Relaxed structures: Fm-3m Pt(111) on P63/mmc Tm(0001)

7 cells of Pt(111) on 4 of Tm(0001), with [3-1-2] along [11-20]; the film is strained by −3.6% and −3.6% in the plane and +5.0% along its normal. The learned potential PET-MAD placed the film on the substrate, for up to three pairs of terminations. DFT then relaxed up to 6 Å on each side of the interface, with the rest of the substrate held and the rest of the film rigid, and the same atoms of each slab alone.

The interface (Pt42Tm20), relaxed in r2SCAN+rVV10:
62
Lattice="7.0957 0 0 -3.5479 6.1451 0 0 0 40.32" pbc="T T F"
Tm 1.775 1.011 7.157
Tm 5.322 1.011 7.157
Tm 0.001 4.083 7.157
Tm 3.549 4.083 7.157
Tm 0 2.046 9.943
Tm 3.548 2.046 9.943
Tm -1.773 5.118 9.943
Tm 1.775 5.118 9.943
Tm 1.774 1.024 12.842
Tm 5.322 1.024 12.842
Tm 0 4.097 12.842
Tm 3.548 4.097 12.842
Tm 1.781 5.118 15.519
Tm 0.015 2.037 15.602
Tm 3.544 2.042 15.603
Tm -1.766 5.125 15.605
Tm 5.305 1.015 18.491
Tm 0.001 4.08 18.492
Tm 3.541 4.1 18.498
Tm 1.769 1.015 18.898
Pt 6.417 0.045 20.698
Pt 4.213 1.973 20.716
Pt -0.289 2.64 20.705
Pt 2.158 3.609 20.714
Pt -2.164 4.553 20.715
Pt 0.277 5.517 20.705
Pt 1.765 1.007 21.489
Pt -1.771 3.068 23.239
Pt 4.821 0.437 23.271
Pt 0.76 3.949 23.274
Pt 3.3 4.822 23.27
Pt 0.203 1.315 23.55
Pt 2.815 2.233 23.541
Pt -1.238 5.659 23.554
Pt 1.767 5.15 25.717
Pt 3.301 0.757 25.848
Pt 5.799 1.638 25.792
Pt 1.256 2.527 25.842
Pt 3.807 3.413 25.785
Pt -0.755 4.248 25.8
Pt -2.803 6.016 25.85
Pt 6.326 0.194 28.175
Pt 1.765 1.072 28.175
Pt 4.299 1.95 28.175
Pt -0.263 2.828 28.175
Pt 2.272 3.706 28.175
Pt -2.29 4.583 28.175
Pt 0.244 5.461 28.175
Pt 4.81 0.483 30.546
Pt 0.248 1.36 30.546
Pt 2.783 2.238 30.546
Pt -1.779 3.116 30.546
Pt 0.755 3.994 30.546
Pt 3.289 4.872 30.546
Pt -1.272 5.75 30.546
Pt 3.287 0.772 32.964
Pt 5.821 1.65 32.964
Pt 1.259 2.528 32.964
Pt 3.794 3.406 32.964
Pt -0.768 4.284 32.964
Pt 1.766 5.161 32.964
Pt -2.795 6.039 32.964

The strained slab of Fm-3m Pt(111) alone (Pt42), relaxed in r2SCAN+rVV10:
42
Lattice="7.0957 0 0 -3.5479 6.1451 0 0 0 25.6" pbc="T T F"
Pt 3.208 0.599 6.83
Pt 5.742 1.477 6.83
Pt 1.18 2.355 6.83
Pt 3.715 3.233 6.83
Pt -0.847 4.111 6.83
Pt 1.687 4.989 6.83
Pt -2.874 5.866 6.83
Pt 6.615 0.449 9.246
Pt 2.053 1.327 9.246
Pt 4.588 2.205 9.246
Pt 0.026 3.083 9.246
Pt 2.56 3.961 9.246
Pt -2.001 4.838 9.246
Pt 0.533 5.716 9.246
Pt 2.995 0.375 11.626
Pt 5.529 1.253 11.627
Pt 0.968 2.131 11.627
Pt 3.502 3.009 11.626
Pt -1.06 3.886 11.626
Pt 1.474 4.764 11.626
Pt -3.087 5.642 11.626
Pt 6.391 0.199 14.016
Pt 1.829 1.076 14.016
Pt 4.363 1.954 14.016
Pt -0.198 2.832 14.016
Pt 2.336 3.71 14.016
Pt -2.226 4.588 14.016
Pt 0.308 5.466 14.016
Pt 4.874 0.487 16.386
Pt 0.312 1.365 16.386
Pt 2.847 2.243 16.386
Pt -1.715 3.121 16.386
Pt 0.819 3.998 16.386
Pt 3.354 4.876 16.386
Pt -1.208 5.754 16.386
Pt 3.351 0.776 18.805
Pt 5.885 1.654 18.805
Pt 1.324 2.532 18.805
Pt 3.858 3.41 18.805
Pt -0.704 4.288 18.805
Pt 1.83 5.166 18.805
Pt -2.731 6.044 18.805
